Relaxed point defects in MgBeTe2 (I-42d)

Each is one defect in a periodic cell, named by the atoms that it adds and removes. Nearby atoms may have rearranged, and its site needn't be the most stable one. Unless it was free, the lattice is the bulk crystal's, which may come from another functional.

Sb in place of one Te atom (Be12Mg12SbTe23, charge +3), relaxed in r2SCAN+rVV10:
48
Lattice="3.0652 -9.1956 -5.8398 3.0652 9.1956 -5.8398 9.1956 -3.0652 5.8398" pbc="T T T"
Mg 6.125 -3.029 -8.864
Mg 5.863 3.356 -8.485
Be 9.45 -0.064 -8.355
Te 4.618 1.216 -7.403
Te 4.525 -4.738 -7.341
Te 7.625 -1.233 -7.332
Be 6.312 -5.543 -6.101
Be 6.05 5.986 -5.956
Be 6.098 0.041 -5.872
Mg 9.176 -3.016 -5.835
Be 12.361 -0.056 -5.779
Sb 5.435 -8.491 -4.627
Te 4.785 4.512 -4.459
Te 13.47 -4.625 -4.438
Te 4.873 -1.454 -4.378
Te 11.005 -1.535 -4.411
Te 7.417 1.487 -4.405
Te 7.396 -4.524 -4.303
Be 6.489 3.339 -3.313
Be 12.216 -3.091 -2.98
Mg 2.952 -0.058 -2.986
Be 12.18 3.016 -3.004
Mg 9.258 -6.101 -2.94
Be 6.111 -2.961 -2.92
Mg 9.218 -0.032 -2.92
Mg 9.271 6.072 -2.729
Te 1.527 -1.965 -1.598
Te 10.703 -4.278 -1.467
Te 7.641 -1.764 -1.453
Te 10.711 1.779 -1.501
Te 10.822 -10.458 -1.424
Te 7.861 -7.902 -1.359
Te 4.702 -4.349 -1.447
Te 7.568 4.295 -1.438
Te 4.102 1.55 -0.938
Mg 12.192 -0.101 -0.107
Mg 12.232 5.912 -0.147
Mg 6.194 -6.175 0.019
Mg 12.243 -6.004 0.017
Be 9.16 -3.042 -0.011
Be 9.198 3 -0.041
Mg 6.191 -0.067 0.122
Te 10.47 -7.615 1.403
Te 4.166 -1.598 1.416
Te 10.44 -1.526 1.446
Te 7.885 -4.554 1.459
Te 7.937 1.532 1.463
Be 9.213 -0.006 2.886

Sb in place of one Te atom (Be24Mg24SbTe47, charge -1), relaxed in r2SCAN+rVV10:
96
Lattice="-9.1956 -9.1956 -5.8398 9.1956 -9.1956 -5.8398 6.1304 -6.1304 11.6795" pbc="T T T"
Mg 0.064 -18.331 -11.621
Sb 1.847 -16.855 -10.222
Mg 0.062 -15.383 -8.82
Te 1.543 -19.661 -7.29
Te -4.593 -13.526 -7.307
Te 1.517 -13.508 -7.302
Mg -3.053 -15.324 -5.851
Mg 3.057 -15.335 -5.894
Be -6.128 -12.253 -5.849
Be 6.128 -12.262 -5.832
Be 0.007 -12.247 -5.844
Mg 3.074 -9.194 -5.835
Te 4.873 -19.922 -4.382
Te 1.273 -16.858 -4.388
Te -1.253 -13.791 -4.383
Te 4.85 -13.809 -4.391
Te -4.855 -10.75 -4.375
Te 1.266 -10.715 -4.374
Te 7.396 -10.727 -4.398
Te -1.278 -7.661 -4.384
Te 4.872 -7.66 -4.383
Be -6.15 -9.16 -2.954
Mg 3.072 -18.391 -2.931
Be 0.011 -15.327 -2.928
Be 6.131 -15.322 -2.923
Mg -3.059 -12.262 -2.929
Mg 3.069 -12.261 -2.931
Mg 9.203 -12.228 -2.928
Be -0.005 -9.186 -2.919
Be 6.146 -9.198 -2.925
Mg -3.098 -6.131 -2.925
Mg 3.075 -6.127 -2.929
Te 4.595 -22.721 -1.467
Te -1.524 -16.59 -1.465
Te 4.609 -16.602 -1.46
Te 1.539 -14.059 -1.464
Te 7.673 -14.053 -1.475
Te -1.523 -10.464 -1.454
Te 4.598 -10.458 -1.468
Te -4.575 -7.951 -1.451
Te 1.533 -7.917 -1.463
Te 7.659 -7.931 -1.456
Te -1.542 -4.334 -1.467
Be 3.081 -21.449 -0.004
Mg 0.007 -18.387 0.004
Mg 6.135 -18.424 -0.002
Be -3.056 -15.322 0.002
Be 3.072 -15.332 -0.007
Be 9.19 -15.326 -0.003
Mg 0.005 -12.265 0.008
Mg 6.143 -12.255 -0.017
Mg 12.254 -12.255 0.005
Be -3.052 -9.186 0.008
Be 3.07 -9.188 -0.008
Be 9.198 -9.199 -0.011
Mg -0.001 -6.114 -0.002
Te 4.351 -13.794 1.437
Te 1.81 -10.721 1.449
Te 4.332 -19.923 1.473
Te 7.924 -16.862 1.452
Te 1.791 -16.839 1.466
Te -1.792 -13.797 1.467
Te 10.46 -13.803 1.464
Te 7.932 -10.729 1.46
Te -1.784 -7.652 1.464
Te 4.334 -7.653 1.458
Te 1.801 -4.591 1.46
Be 3.067 -18.387 2.909
Be 9.197 -18.394 2.921
Mg 6.129 -15.334 2.915
Mg 12.271 -15.325 2.928
Be -3.064 -12.257 2.927
Be 3.085 -12.264 2.9
Be 9.198 -12.262 2.919
Mg 0.001 -9.198 2.922
Mg 6.136 -9.19 2.912
Be 3.064 -6.122 2.921
Mg -0.005 -15.318 2.969
Te 4.59 -17.116 4.382
Te 10.729 -17.123 4.384
Te 1.559 -13.498 4.355
Te 7.664 -13.533 4.377
Te -1.52 -10.993 4.365
Te 4.606 -10.988 4.37
Te 10.73 -10.99 4.375
Te 1.537 -7.392 4.379
Te 4.602 -4.862 4.385
Mg 3.03 -15.318 5.836
Be 6.126 -12.267 5.834
Mg 3.071 -9.189 5.847
Be -0.02 -12.294 5.865
Te 1.275 -10.703 7.288
Te 7.398 -10.736 7.287
Te 4.878 -7.661 7.297
Be 6.135 -9.205 8.758
Te 7.646 -7.947 10.217

Sb in place of one Te atom (Be24Mg24SbTe47, charge +1), relaxed in r2SCAN+rVV10:
96
Lattice="-9.1956 -9.1956 -5.8398 9.1956 -9.1956 -5.8398 6.1304 -6.1304 11.6795" pbc="T T T"
Mg 0.12 -15.221 -8.949
Te 1.553 -19.685 -7.304
Te -4.574 -13.55 -7.302
Te 1.543 -13.505 -7.312
Be 0.034 -18.381 -5.878
Mg -2.991 -15.376 -5.924
Mg 3.069 -15.335 -5.864
Be -0.013 -12.265 -5.838
Be 6.125 -12.27 -5.838
Mg 3.067 -9.16 -5.799
Mg -3.089 -9.294 -5.635
Sb -7.206 -7.927 -4.527
Te 4.869 -19.931 -4.376
Te 1.285 -16.869 -4.398
Te -1.244 -13.838 -4.403
Te 4.858 -13.8 -4.394
Te 7.4 -10.762 -4.388
Te 1.264 -10.736 -4.385
Te -1.263 -7.663 -4.364
Te 4.888 -7.643 -4.372
Te -4.82 -10.932 -4.265
Be 6.181 -9.184 -2.953
Mg 3.075 -18.391 -2.927
Be 0.015 -15.353 -2.936
Be 6.127 -15.313 -2.928
Mg 9.23 -12.277 -2.948
Mg 3.087 -12.244 -2.935
Be -6.015 -9.302 -2.88
Be 0.009 -9.217 -2.912
Mg -3.084 -6.159 -2.905
Mg 3.071 -6.136 -2.915
Mg -2.985 -12.379 -2.833
Te 7.819 -7.903 -1.613
Te 4.554 -16.54 -1.472
Te 7.682 -14.06 -1.483
Te 1.524 -14.04 -1.487
Te 4.634 -10.442 -1.474
Te 1.54 -7.942 -1.466
Te -1.56 -4.371 -1.453
Te 4.59 -22.706 -1.447
Te -1.505 -16.598 -1.43
Te -1.513 -10.477 -1.442
Te -4.567 -7.967 -1.436
Be 3.062 -21.431 0.001
Mg 6.074 -18.261 0.03
Be 3.014 -15.298 -0.021
Be 9.201 -15.294 0.009
Mg -6.107 -12.279 -0.004
Mg -0.008 -12.294 0
Mg 6.182 -12.25 -0.042
Be -3.04 -9.211 0.025
Be 3.095 -9.179 -0.028
Mg -0.007 -6.156 -0.005
Be 3.081 -3.152 0.026
Mg 0.021 -18.377 0.052
Te 4.316 -19.863 1.445
Te 1.784 -10.72 1.449
Te 7.932 -10.701 1.44
Te 4.387 -7.682 1.435
Te 1.781 -16.781 1.525
Te 7.928 -16.802 1.486
Te -1.799 -13.782 1.503
Te 4.363 -13.808 1.451
Te 10.467 -13.772 1.467
Te -1.795 -7.67 1.476
Te 1.812 -4.667 1.471
Be 3.448 -11.959 2.585
Be 3.055 -18.358 2.949
Mg 12.265 -15.305 2.922
Be -3.091 -12.249 2.947
Be 9.212 -12.222 2.91
Be 3.11 -6.166 2.919
Be 9.195 -18.282 2.995
Mg -0.131 -15.39 2.998
Mg 6.146 -15.316 2.984
Mg 0.01 -9.158 2.953
Mg 6.156 -9.197 2.955
Te 4.568 -17.091 4.417
Te 10.743 -17.066 4.429
Te 7.689 -13.503 4.377
Te 4.565 -11.006 4.437
Te 10.728 -10.968 4.393
Te -1.626 -10.866 4.399
Te 1.55 -7.383 4.396
Te 4.612 -4.925 4.426
Te 0.923 -13.772 5.063
Be 6.161 -12.299 5.848
Mg 3.055 -9.147 5.879
Be 6.147 -6.161 5.883
Be -0.241 -11.873 6.069
Te 7.397 -10.757 7.291
Te 4.882 -7.68 7.347
Te 1.27 -10.618 7.415
Be 6.113 -9.276 8.768
Te 7.634 -8.066 10.241
Mg 6.095 -6.204 11.605

Sb in place of one Te atom (Be24Mg24SbTe47, atomic moments summing to 0.5 μB), relaxed in r2SCAN+rVV10:
96
Lattice="-9.1956 -9.1956 -5.8398 9.1956 -9.1956 -5.8398 6.1304 -6.1304 11.6795" pbc="T T T"
Mg -0.096 -15.393 -8.866
Te 1.519 -13.613 -7.384
Te 1.549 -19.67 -7.28
Te -4.615 -13.51 -7.31
Be -0.001 -12.306 -5.878
Mg 3.059 -15.35 -5.85
Be 6.113 -12.278 -5.831
Be -6.132 -12.239 -5.823
Mg 3.06 -9.198 -5.838
Mg 9.107 -9.111 -5.726
Te 4.875 -19.921 -4.372
Te 1.264 -16.87 -4.376
Te -1.258 -13.813 -4.396
Te 4.847 -13.81 -4.378
Te -4.822 -10.756 -4.366
Te 1.264 -10.761 -4.411
Te 7.363 -10.753 -4.352
Sb -7.228 -7.663 -4.367
Te -1.262 -7.671 -4.386
Te 4.861 -7.662 -4.383
Mg 3.067 -18.393 -2.92
Be 0.004 -15.333 -2.92
Be 6.133 -15.329 -2.917
Mg -3.037 -12.285 -2.909
Mg 3.058 -12.266 -2.921
Mg 9.211 -12.255 -2.909
Be -6.085 -9.213 -2.894
Be 0 -9.214 -2.935
Be 6.105 -9.208 -2.91
Mg -3.059 -6.131 -2.924
Mg 3.06 -6.127 -2.924
Te 4.574 -22.708 -1.469
Te -1.538 -16.587 -1.464
Te 4.601 -16.595 -1.461
Te 1.531 -14.063 -1.462
Te 7.667 -14.061 -1.463
Te -1.52 -10.468 -1.457
Te 4.58 -10.469 -1.455
Te 1.53 -7.937 -1.476
Te 7.645 -7.947 -1.456
Te -1.532 -4.324 -1.451
Te -4.562 -7.937 -1.44
Mg 6.142 -18.399 -0.014
Be -3.062 -15.318 0.001
Be 3.066 -15.327 -0.004
Be 9.193 -15.327 0.002
Mg 0.01 -12.26 0.005
Mg 6.136 -12.26 -0.01
Mg 12.263 -12.271 0.024
Be -3.043 -9.195 0.019
Be 3.058 -9.19 -0.002
Be 9.204 -9.209 0.001
Mg 0.008 -6.129 -0.01
Mg 6.115 -6.122 -0.014
Te 4.293 -19.901 1.426
Te 4.342 -13.796 1.444
Te 7.928 -16.865 1.458
Te 1.783 -16.843 1.46
Te -1.8 -13.787 1.456
Te 10.451 -13.803 1.472
Te 1.809 -10.725 1.457
Te 7.925 -10.727 1.457
Te -1.783 -7.657 1.465
Te 4.327 -7.655 1.453
Te 1.799 -4.592 1.455
Be 3.048 -18.373 2.917
Be 9.198 -18.414 2.898
Mg -0.012 -15.314 2.93
Mg 6.134 -15.324 2.919
Mg 12.24 -15.345 2.932
Be -3.057 -12.254 2.926
Be 3.085 -12.259 2.901
Be 9.18 -12.263 2.92
Mg 0.01 -9.194 2.921
Mg 6.128 -9.188 2.912
Be 3.065 -6.121 2.918
Te 4.607 -17.138 4.365
Te 10.704 -17.149 4.389
Te 1.562 -13.527 4.354
Te 7.656 -13.519 4.392
Te -1.516 -10.992 4.37
Te 4.607 -10.991 4.372
Te 10.703 -10.985 4.367
Te 1.536 -7.388 4.378
Te 4.595 -4.866 4.384
Mg 3.069 -15.335 5.83
Be 12.232 -12.251 5.819
Be 0.041 -12.248 5.825
Mg 3.095 -9.172 5.824
Mg 9.185 -9.189 5.841
Be 6.128 -12.245 5.854
Te 1.304 -10.706 7.278
Te 7.389 -10.7 7.327
Te 4.873 -7.645 7.313
Be 6.13 -9.153 8.8
Te 7.64 -7.851 10.305
